Relaxed structures: P212121 BaGeO3(001) on P63/mmc MoSe2(0001)

3 cells of BaGeO3(001) on 8 of MoSe2(0001), with [010] along [1-100]; the film is strained by +0.6% and −3.9% in the plane and +1.5% along its normal. The learned potential PET-MAD placed the film on the substrate, for up to three pairs of terminations. DFT then relaxed up to 6 Å on each side of the interface, with the rest of the substrate held and the rest of the film rigid, and the same atoms of each slab alone.

The interface (18 Ba, 18 Ge, 32 Mo, 54 O and 64 Se atoms), relaxed in r2SCAN+rVV10:
186
Lattice="0 5.733 0 -13.2399 0 0 0 0 57.6" pbc="T T F"
Se -11.58 0.955 7.163
Se -8.27 0.955 7.163
Se -4.96 0.955 7.163
Se -1.65 0.955 7.163
Se -13.235 3.822 7.163
Se -9.925 3.822 7.163
Se -6.615 3.822 7.163
Se -3.305 3.822 7.163
Mo -13.237 1.91 8.817
Mo -9.927 1.91 8.817
Mo -6.617 1.91 8.817
Mo -3.307 1.91 8.817
Mo -11.582 4.777 8.817
Mo -8.272 4.777 8.817
Mo -4.962 4.777 8.817
Mo -1.652 4.777 8.817
Se -11.582 0.954 10.466
Se -8.272 0.954 10.466
Se -4.962 0.954 10.466
Se -1.653 0.954 10.466
Se -13.237 3.821 10.466
Se -9.928 3.821 10.466
Se -6.617 3.821 10.466
Se -3.307 3.821 10.466
Se -9.93 1.911 13.751
Se -6.62 1.911 13.751
Se -3.31 1.911 13.751
Se 0 1.911 13.751
Se -11.585 4.777 13.751
Se -8.275 4.777 13.751
Se -4.965 4.777 13.751
Se -1.655 4.777 13.751
Mo -11.585 0.956 15.411
Mo -8.275 0.956 15.411
Mo -4.965 0.956 15.411
Mo -1.655 0.956 15.411
Mo -9.93 3.822 15.411
Mo -6.62 3.822 15.411
Mo -3.31 3.822 15.411
Mo 0 3.822 15.411
Se -9.93 1.911 17.07
Se -6.62 1.911 17.07
Se -3.31 1.911 17.07
Se 0 1.911 17.07
Se -11.585 4.777 17.07
Se -8.275 4.777 17.07
Se -4.965 4.777 17.07
Se -1.655 4.777 17.07
Se -11.585 0.956 20.314
Se -8.275 0.956 20.314
Se -4.965 0.956 20.314
Se -1.655 0.956 20.314
Se -9.93 3.822 20.314
Se -6.62 3.822 20.314
Se -3.31 3.822 20.314
Se 0 3.822 20.314
Mo -9.93 1.911 21.973
Mo -6.62 1.911 21.973
Mo -3.31 1.911 21.973
Mo 0 1.911 21.973
Mo -11.585 4.777 21.973
Mo -8.275 4.777 21.973
Mo -4.965 4.777 21.973
Mo -1.655 4.777 21.973
Se -11.585 0.956 23.633
Se -8.275 0.956 23.633
Se -4.965 0.956 23.633
Se -1.655 0.956 23.633
Se -9.93 3.822 23.633
Se -6.62 3.822 23.633
Se -3.31 3.822 23.633
Se 0 3.822 23.633
Se -6.622 1.84 26.883
Se -3.312 1.85 26.884
Se -9.931 1.85 26.884
Se -0.001 1.857 26.883
Se -11.586 4.73 26.886
Se -8.278 4.724 26.875
Se -4.965 4.724 26.874
Se -1.656 4.73 26.886
Mo -11.589 0.912 28.548
Mo -8.279 0.895 28.548
Mo -4.965 0.895 28.548
Mo -1.654 0.911 28.548
Mo -9.926 3.761 28.531
Mo -6.621 3.757 28.518
Mo -3.317 3.761 28.53
Mo -0.001 3.763 28.535
Se -9.929 1.857 30.209
Se -6.622 1.852 30.202
Se -3.313 1.857 30.209
Se -0.001 1.865 30.213
Se -11.585 4.724 30.176
Se -8.269 4.708 30.181
Se -4.973 4.708 30.18
Se -1.659 4.724 30.176
O -8.895 5.488 33.038
O -4.444 5.483 33.04
O -0.047 5.476 33.025
Ba -11.02 3.901 33.516
Ba -6.609 3.925 33.464
Ba -2.199 3.905 33.518
O -8.845 2.636 34.108
O -4.459 2.633 34.104
O -0.034 2.624 34.112
Ge -13.016 0.925 34.226
Ge -8.604 0.937 34.234
Ge -4.186 0.939 34.236
O -11.227 0.85 34.589
O -6.814 0.833 34.579
O -2.397 0.865 34.597
O -9.018 0.426 35.931
O -4.603 0.423 35.93
O -0.188 0.406 35.923
Ge -10.793 0.273 36.238
Ge -6.379 0.266 36.231
Ge -1.962 0.273 36.24
O -11.057 4.301 36.319
O -6.644 4.294 36.306
O -2.239 4.303 36.319
Ba -13.22 3.034 37.061
Ba -8.802 3.035 37.061
Ba -4.398 3.033 37.062
O -11.091 1.339 37.558
O -6.677 1.33 37.553
O -2.253 1.34 37.56
O -8.982 4.21 39.438
O -4.568 4.21 39.438
O -0.155 4.21 39.438
Ba -11.24 0.164 39.916
Ba -6.827 0.164 39.916
Ba -2.413 0.164 39.916
O -8.992 1.414 40.602
O -4.579 1.414 40.602
O -0.166 1.414 40.602
Ge -9.255 3.112 40.739
Ge -4.842 3.112 40.739
Ge -0.429 3.112 40.739
O -11.029 3.239 41.079
O -6.616 3.239 41.079
O -2.202 3.239 41.079
O -13.236 3.679 42.399
O -8.823 3.679 42.399
O -4.409 3.679 42.399
Ge -11.463 3.805 42.739
Ge -7.049 3.805 42.739
Ge -2.636 3.805 42.739
O -11.198 5.502 42.876
O -6.785 5.502 42.876
O -2.371 5.502 42.876
Ba -9.032 1.02 43.563
Ba -4.619 1.02 43.563
Ba -0.206 1.02 43.563
O -11.189 2.707 44.04
O -6.776 2.707 44.04
O -2.362 2.707 44.04
O -8.912 5.579 45.93
O -4.498 5.579 45.93
O -0.085 5.579 45.93
Ba -11.04 3.872 46.424
Ba -6.627 3.872 46.424
Ba -2.214 3.872 46.424
O -8.876 2.611 47.182
O -4.463 2.611 47.182
O -0.05 2.611 47.182
Ge -13.023 0.904 47.255
Ge -8.609 0.904 47.255
Ge -4.196 0.904 47.255
O -11.247 0.747 47.549
O -6.833 0.747 47.549
O -2.42 0.747 47.549
O -9.043 0.331 48.902
O -4.63 0.331 48.902
O -0.217 0.331 48.902
Ge -10.836 0.273 49.261
Ge -6.423 0.273 49.261
Ge -2.009 0.273 49.261
O -11.096 4.315 49.434
O -6.683 4.315 49.434
O -2.27 4.315 49.434
Ba -8.841 2.997 50.002
Ba -4.428 2.997 50.002
Ba -0.014 2.997 50.002
O -11.1 1.495 50.42
O -6.687 1.495 50.42
O -2.273 1.495 50.42

The strained slab of P212121 BaGeO3(001) alone (18 Ba, 18 Ge and 54 O atoms), relaxed in r2SCAN+rVV10:
90
Lattice="0 5.733 0 -13.2399 0 0 0 0 30.72" pbc="T T F"
O -8.872 5.413 6.665
O -4.459 5.413 6.665
O -0.046 5.413 6.665
Ba -11.027 3.889 7.109
Ba -6.613 3.889 7.109
Ba -2.2 3.889 7.109
O -8.865 2.581 7.688
O -4.452 2.581 7.688
O -0.039 2.581 7.688
Ge -13.021 0.887 7.841
Ge -8.608 0.887 7.841
Ge -4.194 0.887 7.841
O -11.23 0.815 8.201
O -6.816 0.815 8.201
O -2.403 0.815 8.201
O -9.018 0.395 9.546
O -4.605 0.395 9.546
O -0.192 0.395 9.546
Ge -10.794 0.241 9.849
Ge -6.38 0.241 9.849
Ge -1.967 0.241 9.849
O -11.06 4.268 9.915
O -6.647 4.268 9.915
O -2.234 4.268 9.915
Ba -13.22 3.004 10.675
Ba -8.807 3.004 10.675
Ba -4.394 3.004 10.675
O -11.091 1.304 11.171
O -6.678 1.304 11.171
O -2.264 1.304 11.171
O -8.966 4.178 13.056
O -4.553 4.178 13.056
O -0.14 4.178 13.056
Ba -11.224 0.132 13.535
Ba -6.811 0.132 13.535
Ba -2.398 0.132 13.535
O -8.977 1.383 14.221
O -4.563 1.383 14.221
O -0.15 1.383 14.221
Ge -9.24 3.08 14.358
Ge -4.826 3.08 14.358
Ge -0.413 3.08 14.358
O -11.013 3.207 14.698
O -6.6 3.207 14.698
O -2.187 3.207 14.698
O -13.22 3.647 16.018
O -8.807 3.647 16.018
O -4.394 3.647 16.018
Ge -11.447 3.773 16.358
Ge -7.034 3.773 16.358
Ge -2.62 3.773 16.358
O -11.182 5.47 16.495
O -6.769 5.47 16.495
O -2.356 5.47 16.495
Ba -9.017 0.988 17.182
Ba -4.604 0.988 17.182
Ba -0.19 0.988 17.182
O -11.173 2.675 17.659
O -6.76 2.675 17.659
O -2.347 2.675 17.659
O -8.896 5.548 19.549
O -4.483 5.548 19.549
O -0.069 5.548 19.549
Ba -11.025 3.84 20.043
Ba -6.612 3.84 20.043
Ba -2.198 3.84 20.043
O -8.86 2.579 20.801
O -4.447 2.579 20.801
O -0.034 2.579 20.801
Ge -13.007 0.872 20.874
Ge -8.594 0.872 20.874
Ge -4.18 0.872 20.874
O -11.231 0.716 21.168
O -6.818 0.716 21.168
O -2.404 0.716 21.168
O -9.028 0.299 22.521
O -4.614 0.299 22.521
O -0.201 0.299 22.521
Ge -10.82 0.241 22.88
Ge -6.407 0.241 22.88
Ge -1.994 0.241 22.88
O -11.081 4.283 23.053
O -6.667 4.283 23.053
O -2.254 4.283 23.053
Ba -8.825 2.965 23.621
Ba -4.412 2.965 23.621
Ba 0.001 2.965 23.621
O -11.084 1.463 24.039
O -6.671 1.463 24.039
O -2.258 1.463 24.039
